Relaxed crystal structures

MoS (R-3m), relaxed in r2SCAN+rVV10:
{"group": "R-3m", "cell": {"a": 3.043, "c": 26.766}, "sites": [["Mo", "6c", 0, 0, 0.21], ["S", "6c", 0, 0, 0.0648]]}

MoS (P63/m), relaxed in r2SCAN+rVV10:
{"group": "P6_3/m", "cell": {"a": 8.077, "c": 4.324}, "sites": [["Mo", "6h", 0.1603, 0.2181, 0.25], ["S", "6h", 0.3935, 0.1023, 0.25]]}

MoS (C2/m), relaxed in r2SCAN+rVV10:
{"group": "C2/m", "cell": {"a": 16.301, "b": 3.166, "c": 54.347, "beta": 91.23}, "sites": [["Mo", "4i", 0.9036, 0, 0.0055], ["Mo", "4i", 0.7127, 0, 0.0171], ["Mo", "4i", 0.5215, 0, 0.0283], ["Mo", "4i", 0.3308, 0, 0.0395], ["Mo", "4i", 0.14, 0, 0.0508], ["Mo", "4i", 0.9469, 0, 0.0611], ["Mo", "4i", 0.7552, 0, 0.0727], ["Mo", "4i", 0.5615, 0, 0.084], ["Mo", "4i", 0.3692, 0, 0.0963], ["Mo", "4i", 0.1815, 0, 0.1074], ["Mo", "4i", 0.9963, 0, 0.1149], ["S", "4i", 0.7952, 0, 0.1221], ["S", "4i", 0.5967, 0, 0.1325], ["Mo", "4i", 0.9238, 0, 0.213], ["Mo", "4i", 0.2575, 0, 0.2132], ["Mo", "4i", 0.5907, 0, 0.213], ["S", "4i", 0.0327, 0, 0.1843], ["S", "4i", 0.3664, 0, 0.1842], ["S", "4i", 0.7005, 0, 0.1844], ["S", "4i", 0.0374, 0, 0.2418], ["S", "4i", 0.3708, 0, 0.2419], ["S", "4i", 0.7039, 0, 0.2419], ["Mo", "4i", 0.0432, 0, 0.3278], ["Mo", "4i", 0.3765, 0, 0.3278], ["Mo", "4i", 0.7098, 0, 0.3278], ["S", "4i", 0.9298, 0, 0.2991], ["S", "4i", 0.2631, 0, 0.2991], ["S", "4i", 0.5965, 0, 0.2991], ["S", "4i", 0.9339, 0, 0.3566], ["S", "4i", 0.2673, 0, 0.3566], ["S", "4i", 0.6006, 0, 0.3566], ["Mo", "4i", 0.9404, 0, 0.4426], ["Mo", "4i", 0.2738, 0, 0.4426], ["Mo", "4i", 0.6071, 0, 0.4426], ["S", "4i", 0.0497, 0, 0.4138], ["S", "4i", 0.383, 0, 0.4138], ["S", "4i", 0.7163, 0, 0.4138], ["S", "4i", 0.0538, 0, 0.4714], ["S", "4i", 0.3871, 0, 0.4714], ["S", "4i", 0.7205, 0, 0.4714]]}

MoS (Pm), relaxed in r2SCAN+rVV10:
{"group": "Pm", "cell": {"a": 6.326, "b": 3.162, "c": 69.034, "beta": 92}, "sites": [["Mo", "1a", 0, 0, 0], ["Mo", "1b", 0.0728, 0.5, 0.0381], ["Mo", "1a", 0.1785, 0, 0.0773], ["Mo", "1b", 0.3017, 0.5, 0.116], ["Mo", "1a", 0.4324, 0, 0.1545], ["Mo", "1b", 0.5659, 0.5, 0.1929], ["Mo", "1a", 0.7007, 0, 0.2313], ["Mo", "1b", 0.8359, 0.5, 0.2697], ["Mo", "1a", -0.0287, 0, 0.3081], ["Mo", "1b", 0.1067, 0.5, 0.3465], ["Mo", "1a", 0.242, 0, 0.3849], ["Mo", "1b", 0.3773, 0.5, 0.4232], ["Mo", "1a", 0.5124, 0, 0.4616], ["Mo", "1b", 0.6472, 0.5, 0.5], ["Mo", "1a", 0.7817, 0, 0.5384], ["Mo", "1b", 0.9154, 0.5, 0.5769], ["Mo", "1a", 0.0474, 0, 0.6153], ["Mo", "1b", 0.1751, 0.5, 0.6539], ["Mo", "1a", 0.2929, 0, 0.6927], ["Mo", "1b", 0.3861, 0.5, 0.7323], ["Mo", "1a", 0.9133, 0, 0.7729], ["Mo", "1a", 0.4237, 0, 0.7719], ["Mo", "1b", 0.1741, 0.5, 0.7945], ["Mo", "1b", 0.6806, 0.5, 0.7945], ["Mo", "1a", 0.9362, 0, 0.8175], ["Mo", "1a", 0.4355, 0, 0.8171], ["Mo", "1b", 0.1946, 0.5, 0.8395], ["Mo", "1b", 0.6944, 0.5, 0.8395], ["Mo", "1a", 0.9532, 0, 0.8628], ["Mo", "1a", 0.4533, 0, 0.8627], ["Mo", "1b", 0.2118, 0.5, 0.885], ["Mo", "1b", 0.7113, 0.5, 0.8851], ["Mo", "1a", 0.9703, 0, 0.9084], ["Mo", "1a", 0.4706, 0, 0.9079], ["Mo", "1b", 0.2298, 0.5, 0.9301], ["Mo", "1b", 0.7272, 0.5, 0.9305], ["Mo", "1a", 0.9848, 0, 0.9547], ["Mo", "1a", 0.489, 0, 0.9531], ["Mo", "1b", 0.2539, 0.5, 0.9738], ["Mo", "1b", 0.7354, 0.5, 0.9754], ["S", "1b", 0.2752, 0.5, 0.0084], ["S", "1b", 0.7654, 0.5, 0.0139], ["S", "1a", 0.3432, 0, 0.0467], ["S", "1a", 0.8682, 0, 0.0558], ["S", "1b", 0.4547, 0.5, 0.0847], ["S", "1b", -0.0172, 0.5, 0.0958], ["S", "1a", 0.5795, 0, 0.1229], ["S", "1a", 0.1106, 0, 0.1348], ["S", "1b", 0.7107, 0.5, 0.1612], ["S", "1b", 0.2431, 0.5, 0.1735], ["S", "1a", 0.8445, 0, 0.1995], ["S", "1a", 0.3774, 0, 0.2119], ["S", "1b", -0.0206, 0.5, 0.2379], ["S", "1b", 0.5125, 0.5, 0.2504], ["S", "1a", 0.1147, 0, 0.2763], ["S", "1a", 0.6478, 0, 0.2888], ["S", "1b", 0.2501, 0.5, 0.3146], ["S", "1b", 0.7832, 0.5, 0.3272], ["S", "1a", 0.3854, 0, 0.353], ["S", "1a", 0.9186, 0, 0.3655], ["S", "1b", 0.5208, 0.5, 0.3914], ["S", "1b", 0.0539, 0.5, 0.4039], ["S", "1a", 0.656, 0, 0.4298], ["S", "1a", 0.189, 0, 0.4423], ["S", "1b", 0.7911, 0.5, 0.4682], ["S", "1b", 0.324, 0.5, 0.4807], ["S", "1a", 0.9259, 0, 0.5066], ["S", "1a", 0.4587, 0, 0.5191], ["S", "1b", 0.0603, 0.5, 0.5451], ["S", "1b", 0.5928, 0.5, 0.5574], ["S", "1a", 0.1939, 0, 0.5836], ["S", "1a", 0.7257, 0, 0.5958], ["S", "1b", 0.3254, 0.5, 0.6223], ["S", "1b", 0.8557, 0.5, 0.6341], ["S", "1a", 0.452, 0, 0.6615], ["S", "1a", 0.979, 0, 0.6722], ["S", "1b", 0.5655, 0.5, 0.7018], ["S", "1b", 0.0875, 0.5, 0.71], ["S", "1a", 0.6496, 0, 0.7445], ["S", "1a", 0.1614, 0, 0.7474]]}

MoS (Pm), relaxed in r2SCAN+rVV10:
{"group": "Pm", "cell": {"a": 6.333, "b": 3.16, "c": 65.063, "beta": 91.29}, "sites": [["Mo", "1a", 0, 0, 0], ["Mo", "1a", 0.5785, 0, -0.0015], ["Mo", "1b", 0.0959, 0.5, 0.0445], ["Mo", "1a", 0.214, 0, 0.0852], ["Mo", "1b", 0.3388, 0.5, 0.1261], ["Mo", "1a", 0.467, 0, 0.1668], ["Mo", "1b", 0.5964, 0.5, 0.2076], ["Mo", "1a", 0.7263, 0, 0.2483], ["Mo", "1b", 0.8561, 0.5, 0.289], ["Mo", "1a", 0.9859, 0, 0.3297], ["Mo", "1b", 0.1155, 0.5, 0.3705], ["Mo", "1a", 0.2449, 0, 0.4112], ["Mo", "1b", 0.3742, 0.5, 0.4519], ["Mo", "1a", 0.5033, 0, 0.4927], ["Mo", "1b", 0.6321, 0.5, 0.5334], ["Mo", "1a", 0.7603, 0, 0.5742], ["Mo", "1b", 0.8868, 0.5, 0.615], ["Mo", "1a", 1.0093, 0, 0.6559], ["Mo", "1b", 0.1219, 0.5, 0.6971], ["Mo", "1a", 0.2102, 0, 0.7391], ["Mo", "1b", 0.2426, 0.5, 0.781], ["Mo", "1b", 0.7316, 0.5, 0.782], ["Mo", "1a", 0.4962, 0, 0.8052], ["Mo", "1a", 0.99, 0, 0.8051], ["Mo", "1b", 0.2479, 0.5, 0.8289], ["Mo", "1b", 0.7488, 0.5, 0.8294], ["Mo", "1a", 0.504, 0, 0.853], ["Mo", "1a", 1.0041, 0, 0.853], ["Mo", "1b", 0.2594, 0.5, 0.8773], ["Mo", "1b", 0.7598, 0.5, 0.8772], ["Mo", "1a", 0.5152, 0, 0.9014], ["Mo", "1a", 1.0152, 0, 0.9015], ["Mo", "1b", 0.2709, 0.5, 0.9254], ["Mo", "1b", 0.7709, 0.5, 0.9254], ["Mo", "1a", 0.5217, 0, 0.9497], ["Mo", "1a", 1.0282, 0, 0.9498], ["Mo", "1b", 0.2791, 0.5, 0.9725], ["Mo", "1b", 0.7817, 0.5, 0.9723], ["S", "1b", 0.2942, 0.5, 0.0106], ["S", "1b", 0.79, 0.5, 0.0203], ["S", "1a", 0.3704, 0, 0.0521], ["S", "1a", 0.8982, 0, 0.0638], ["S", "1b", 0.4906, 0.5, 0.0926], ["S", "1b", 1.0201, 0.5, 0.1052], ["S", "1a", 0.6161, 0, 0.1332], ["S", "1a", 0.1471, 0, 0.1462], ["S", "1b", 0.7445, 0.5, 0.1739], ["S", "1b", 0.276, 0.5, 0.1871], ["S", "1a", 0.8741, 0, 0.2146], ["S", "1a", 0.4058, 0, 0.2278], ["S", "1b", 1.0039, 0.5, 0.2553], ["S", "1b", 0.5356, 0.5, 0.2685], ["S", "1a", 0.1338, 0, 0.296], ["S", "1a", 0.6655, 0, 0.3092], ["S", "1b", 0.2635, 0.5, 0.3367], ["S", "1b", 0.7951, 0.5, 0.35], ["S", "1a", 0.3931, 0, 0.3775], ["S", "1a", 0.9246, 0, 0.3907], ["S", "1b", 0.5225, 0.5, 0.4182], ["S", "1b", 1.054, 0.5, 0.4314], ["S", "1a", 0.6517, 0, 0.459], ["S", "1a", 0.1832, 0, 0.4721], ["S", "1b", 0.7808, 0.5, 0.4997], ["S", "1b", 0.3121, 0.5, 0.5129], ["S", "1a", 0.9095, 0, 0.5405], ["S", "1a", 0.4406, 0, 0.5536], ["S", "1b", 1.0375, 0.5, 0.5814], ["S", "1b", 0.568, 0.5, 0.5943], ["S", "1a", 0.1637, 0, 0.6224], ["S", "1a", 0.6928, 0, 0.6349], ["S", "1b", 0.285, 0.5, 0.664], ["S", "1b", 0.811, 0.5, 0.6753], ["S", "1a", 0.3932, 0, 0.7067], ["S", "1a", 0.9146, 0, 0.7154], ["S", "1b", 0.472, 0.5, 0.752], ["S", "1b", 0.9835, 0.5, 0.7551]]}

MoS (C2/m), relaxed in r2SCAN+rVV10:
{"group": "C2/m", "cell": {"a": 129.666, "b": 3.156, "c": 6.345, "beta": 90.88}, "sites": [["Mo", "4i", 0.5096, 0, 0.0627], ["Mo", "4i", 0.029, 0, 0.188], ["Mo", "4i", 0.5495, 0, 0.316], ["Mo", "4i", 0.0699, 0, 0.4428], ["Mo", "4i", 0.5903, 0, 0.5691], ["Mo", "4i", 0.1108, 0, 0.6948], ["Mo", "4i", 0.6312, 0, 0.819], ["Mo", "4i", 0.1517, 0, 0.9399], ["Mo", "4i", 0.6722, 0, 0.0541], ["Mo", "4i", 0.1945, 0, 0.1465], ["Mo", "4i", 0.1953, 0, 0.5674], ["Mo", "4i", 0.7083, 0, 0.8645], ["Mo", "4i", 0.7084, 0, 0.3624], ["Mo", "4i", 0.2197, 0, 0.6211], ["Mo", "4i", 0.2196, 0, 0.1141], ["Mo", "4i", 0.7319, 0, 0.8694], ["Mo", "4i", 0.7319, 0, 0.3692], ["Mo", "4i", 0.2438, 0, 0.6231], ["Mo", "4i", 0.2439, 0, 0.1232], ["S", "4i", 0.6892, 0, 0.853], ["S", "4i", 0.6843, 0, 0.3577], ["S", "4i", 0.1684, 0, 0.7805], ["S", "4i", 0.1625, 0, 0.2532], ["S", "4i", 0.648, 0, 0.6644], ["S", "4i", 0.6417, 0, 0.1354], ["S", "4i", 0.1277, 0, 0.5428], ["S", "4i", 0.1211, 0, 0.0124], ["S", "4i", 0.6072, 0, 0.4183], ["S", "4i", 0.6006, 0, 0.8873], ["S", "4i", 0.0868, 0, 0.2925], ["S", "4i", 0.0802, 0, 0.7612], ["S", "4i", 0.5664, 0, 0.1661], ["S", "4i", 0.5597, 0, 0.6346], ["S", "4i", 0.046, 0, 0.0396], ["S", "4i", 0.0393, 0, 0.5067], ["S", "4i", 0.5258, 0, 0.9058], ["S", "4i", 0.5187, 0, 0.3839], ["S", "4i", 0.0033, 0, 0.7807]]}

MoS (Cm), relaxed in r2SCAN+rVV10:
{"group": "Cm", "cell": {"a": 129.388, "b": 3.159, "c": 6.343, "beta": 90.39}, "sites": [["Mo", "2a", 0, 0, 0], ["Mo", "2a", 0.9992, 0, 0.5789], ["Mo", "2a", 0.5223, 0, 0.0877], ["Mo", "2a", 0.0428, 0, 0.1979], ["Mo", "2a", 0.5634, 0, 0.3146], ["Mo", "2a", 0.0839, 0, 0.4348], ["Mo", "2a", 0.6044, 0, 0.5563], ["Mo", "2a", 0.1248, 0, 0.6784], ["Mo", "2a", 0.6453, 0, 0.8008], ["Mo", "2a", 0.1658, 0, 0.9234], ["Mo", "2a", 0.6863, 0, 0.0462], ["Mo", "2a", 0.2068, 0, 0.1691], ["Mo", "2a", 0.7272, 0, 0.2921], ["Mo", "2a", 0.2477, 0, 0.4153], ["Mo", "2a", 0.7682, 0, 0.5386], ["Mo", "2a", 0.2886, 0, 0.662], ["Mo", "2a", 0.8091, 0, 0.7855], ["Mo", "2a", 0.3296, 0, -0.0911], ["Mo", "2a", 0.8501, 0, 0.0322], ["Mo", "2a", 0.3699, 0, 0.1541], ["Mo", "2a", 0.3898, 0, 0.3151], ["Mo", "2a", 0.3899, 0, 0.7291], ["Mo", "2a", 0.9029, 0, 0.5245], ["Mo", "2a", 0.9018, 0, 0.0227], ["Mo", "2a", 0.4141, 0, 0.2759], ["Mo", "2a", 0.414, 0, 0.7807], ["Mo", "2a", 0.9264, 0, 0.527], ["Mo", "2a", 0.9261, 0, 0.0275], ["Mo", "2a", 0.4383, 0, 0.2797], ["Mo", "2a", 0.4382, 0, 0.7798], ["Mo", "2a", 0.9506, 0, 0.5313], ["Mo", "2a", 0.9505, 0, 0.0312], ["Mo", "2a", 0.4625, 0, 0.283], ["Mo", "2a", 0.4625, 0, 0.7834], ["Mo", "2a", 0.9748, 0, 0.5293], ["Mo", "2a", 0.9748, 0, 0.0362], ["Mo", "2a", 0.4862, 0, 0.2841], ["Mo", "2a", 0.4861, 0, 0.7863], ["S", "2a", 0.5053, 0, 0.2922], ["S", "2a", 0.5102, 0, 0.7867], ["S", "2a", 0.0262, 0, 0.3604], ["S", "2a", 0.032, 0, 0.8867], ["S", "2a", 0.5465, 0, 0.4727], ["S", "2a", 0.5528, 0, 0.0004], ["S", "2a", 0.067, 0, 0.5901], ["S", "2a", 0.0735, 0, 0.1193], ["S", "2a", 0.5874, 0, 0.7106], ["S", "2a", 0.594, 0, 0.2402], ["S", "2a", 0.1079, 0, 0.8322], ["S", "2a", 0.1145, 0, 0.3621], ["S", "2a", 0.6284, 0, -0.0457], ["S", "2a", 0.635, 0, 0.4844], ["S", "2a", 0.1489, 0, 0.0768], ["S", "2a", 0.1555, 0, 0.6069], ["S", "2a", 0.6693, 0, 0.1994], ["S", "2a", 0.676, 0, 0.7296], ["S", "2a", 0.1898, 0, 0.3222], ["S", "2a", 0.1965, 0, 0.8524], ["S", "2a", 0.7103, 0, 0.4451], ["S", "2a", 0.7169, 0, -0.0246], ["S", "2a", 0.2307, 0, 0.5682], ["S", "2a", 0.2374, 0, 0.0985], ["S", "2a", 0.7512, 0, 0.6914], ["S", "2a", 0.7579, 0, 0.2218], ["S", "2a", 0.2717, 0, 0.8148], ["S", "2a", 0.2783, 0, 0.3451], ["S", "2a", 0.7921, 0, -0.0618], ["S", "2a", 0.7988, 0, 0.4686], ["S", "2a", 0.3126, 0, 0.0616], ["S", "2a", 0.3193, 0, 0.592], ["S", "2a", 0.8331, 0, 0.1847], ["S", "2a", 0.8398, 0, 0.7158], ["S", "2a", 0.3535, 0, 0.3117], ["S", "2a", 0.3603, 0, 0.8361], ["S", "2a", 0.8759, 0, 0.441], ["S", "2a", 0.8824, 0, -0.0072]]}

MoS (Pnma), relaxed in r2SCAN+rVV10:
{"group": "Pnma", "cell": {"a": 6.244, "b": 3.148, "c": 5.887}, "sites": [["Mo", "4c", 0.0108, 0.25, 0.2012], ["S", "4c", 0.2144, 0.25, 0.5723]]}

MoS (Pm), relaxed in r2SCAN+rVV10:
{"group": "Pm", "cell": {"a": 7.004, "b": 3.165, "c": 62.657, "beta": 92.1}, "sites": [["Mo", "1a", 0, 0, 0], ["Mo", "1b", 0.164, 0.5, 0.0394], ["Mo", "1a", 0.3366, 0, 0.0797], ["Mo", "1b", 0.5227, 0.5, 0.119], ["Mo", "1a", 0.7179, 0, 0.1579], ["Mo", "1b", 0.9186, 0.5, 0.1964], ["Mo", "1a", 0.122, 0, 0.2347], ["Mo", "1b", 0.3268, 0.5, 0.273], ["Mo", "1a", 0.532, 0, 0.3113], ["Mo", "1b", 0.7375, 0.5, 0.3495], ["Mo", "1a", 0.943, 0, 0.3878], ["Mo", "1b", 0.1485, 0.5, 0.426], ["Mo", "1a", 0.354, 0, 0.4643], ["Mo", "1b", 0.5593, 0.5, 0.5025], ["Mo", "1a", 0.7643, 0, 0.5408], ["Mo", "1b", 0.9684, 0.5, 0.5791], ["Mo", "1a", 0.1705, 0, 0.6175], ["Mo", "1b", 0.3683, 0.5, 0.6562], ["Mo", "1a", 0.5584, 0, 0.6954], ["Mo", "1b", 0.7381, 0.5, 0.7354], ["Mo", "1a", 0.9049, 0, 0.775], ["Mo", "1b", 0.208, 0.5, 0.7863], ["Mo", "1a", 0.517, 0, 0.7961], ["Mo", "1b", 0.8141, 0.5, 0.8077], ["Mo", "1a", 0.1241, 0, 0.8181], ["Mo", "1b", 0.4264, 0.5, 0.8298], ["Mo", "1a", 0.7291, 0, 0.8412], ["Mo", "1b", 0.0314, 0.5, 0.8521], ["Mo", "1a", 0.3347, 0, 0.8633], ["Mo", "1b", 0.6384, 0.5, 0.8745], ["Mo", "1a", 0.9425, 0, 0.886], ["Mo", "1b", 0.2465, 0.5, 0.8969], ["Mo", "1a", 0.5506, 0, 0.9086], ["Mo", "1b", 0.8537, 0.5, 0.9194], ["Mo", "1a", 0.1542, 0, 0.9307], ["Mo", "1b", 0.459, 0.5, 0.9411], ["Mo", "1a", 0.7607, 0, 0.9544], ["Mo", "1b", 0.0657, 0.5, 0.9633], ["Mo", "1a", 0.368, 0, 0.9755], ["Mo", "1b", 0.6787, 0.5, 0.9857], ["S", "1b", 0.2719, 0.5, 0.0026], ["S", "1b", 0.832, 0.5, 0.0216], ["S", "1a", 0.4205, 0, 0.043], ["S", "1a", 0.0207, 0, 0.063], ["S", "1b", 0.594, 0.5, 0.0819], ["S", "1b", 0.2016, 0.5, 0.1038], ["S", "1a", 0.7802, 0, 0.1205], ["S", "1a", 0.3942, 0, 0.1436], ["S", "1b", -0.0246, 0.5, 0.1588], ["S", "1b", 0.5935, 0.5, 0.1826], ["S", "1a", 0.1761, 0, 0.1971], ["S", "1a", 0.7964, 0, 0.2213], ["S", "1b", 0.3795, 0.5, 0.2353], ["S", "1b", 0.0009, 0.5, 0.2597], ["S", "1a", 0.5843, 0, 0.2736], ["S", "1a", 0.2061, 0, 0.298], ["S", "1b", 0.7895, 0.5, 0.3118], ["S", "1b", 0.4115, 0.5, 0.3363], ["S", "1a", -0.0051, 0, 0.35], ["S", "1a", 0.617, 0, 0.3745], ["S", "1b", 0.2005, 0.5, 0.3883], ["S", "1b", 0.8225, 0.5, 0.4128], ["S", "1a", 0.406, 0, 0.4265], ["S", "1a", 0.028, 0, 0.451], ["S", "1b", 0.6115, 0.5, 0.4648], ["S", "1b", 0.2334, 0.5, 0.4892], ["S", "1a", 0.8169, 0, 0.5031], ["S", "1a", 0.4385, 0, 0.5275], ["S", "1b", 0.0219, 0.5, 0.5414], ["S", "1b", 0.6429, 0.5, 0.5657], ["S", "1a", 0.2262, 0, 0.5799], ["S", "1a", 0.8457, 0, 0.6039], ["S", "1b", 0.4285, 0.5, 0.6187], ["S", "1b", 0.045, 0.5, 0.6422], ["S", "1a", 0.6267, 0, 0.658], ["S", "1a", 0.2378, 0, 0.6805], ["S", "1b", 0.8171, 0.5, 0.6982], ["S", "1b", 0.4222, 0.5, 0.7191], ["S", "1a", 0.001, 0, 0.7389], ["S", "1a", 0.5885, 0, 0.7587]]}

MoS (Pm), no spin, relaxed in r2SCAN+rVV10:
{"group": "Pm", "cell": {"a": 6.343, "b": 3.156, "c": 37.606, "beta": 91.93}, "sites": [["Mo", "1a", 0, 0, 0], ["Mo", "1a", 0.5759, 0, 0.9975], ["Mo", "1b", 0.0978, 0.5, 0.077], ["Mo", "1a", 0.2186, 0, 0.1476], ["Mo", "1b", 0.3467, 0.5, 0.2184], ["Mo", "1a", 0.4783, 0, 0.289], ["Mo", "1b", 0.611, 0.5, 0.3595], ["Mo", "1a", 0.7436, 0, 0.4301], ["Mo", "1b", 0.8747, 0.5, 0.5007], ["Mo", "1a", 0.0017, 0, 0.5715], ["Mo", "1b", 0.1186, 0.5, 0.6428], ["Mo", "1a", 0.211, 0, 0.7155], ["Mo", "1b", 0.2479, 0.5, 0.788], ["Mo", "1b", 0.7366, 0.5, 0.7895], ["Mo", "1a", 0.504, 0, 0.83], ["Mo", "1a", -0.0023, 0, 0.83], ["Mo", "1b", 0.2585, 0.5, 0.8709], ["Mo", "1b", 0.7593, 0.5, 0.8717], ["Mo", "1a", 0.5139, 0, 0.9128], ["Mo", "1a", 0.0197, 0, 0.9129], ["Mo", "1b", 0.2735, 0.5, 0.9526], ["Mo", "1b", 0.776, 0.5, 0.9524], ["S", "1b", 0.2938, 0.5, 0.0185], ["S", "1b", 0.7902, 0.5, 0.0349], ["S", "1a", 0.3724, 0, 0.0903], ["S", "1a", 0.9017, 0, 0.1102], ["S", "1b", 0.4955, 0.5, 0.1604], ["S", "1b", 0.0266, 0.5, 0.1821], ["S", "1a", 0.6243, 0, 0.2308], ["S", "1a", 0.1569, 0, 0.2531], ["S", "1b", 0.7561, 0.5, 0.3012], ["S", "1b", 0.2893, 0.5, 0.3239], ["S", "1a", 0.8889, 0, 0.3718], ["S", "1a", 0.422, 0, 0.3944], ["S", "1b", 0.0214, 0.5, 0.4425], ["S", "1b", 0.554, 0.5, 0.4649], ["S", "1a", 0.1522, 0, 0.5136], ["S", "1a", 0.6832, 0, 0.5351], ["S", "1b", 0.278, 0.5, 0.5855], ["S", "1b", 0.8057, 0.5, 0.6051], ["S", "1a", 0.3906, 0, 0.6595], ["S", "1a", 0.9134, 0, 0.6744], ["S", "1b", 0.4744, 0.5, 0.7378], ["S", "1b", 0.9859, 0.5, 0.7431]]}

MoS (Pnma), relaxed in r2SCAN+rVV10:
{"group": "Pnma", "cell": {"a": 11.751, "b": 10.585, "c": 6.56}, "sites": [["Mo", "4c", 0.0169, 0.25, 0.0047], ["Mo", "4c", 0.1486, 0.25, 0.4953], ["Mo", "8d", 0.0184, 0.6225, 0.3408], ["Mo", "8d", 0.1834, 0.1215, 0.8423], ["S", "4a", 0, 0, 0], ["S", "4c", 0.209, 0.25, 0.1376], ["S", "4c", 0.3331, 0.25, 0.6749], ["S", "4c", 0.4546, 0.25, 0.1364], ["S", "8d", 0.1632, 0.0241, 0.5039]]}
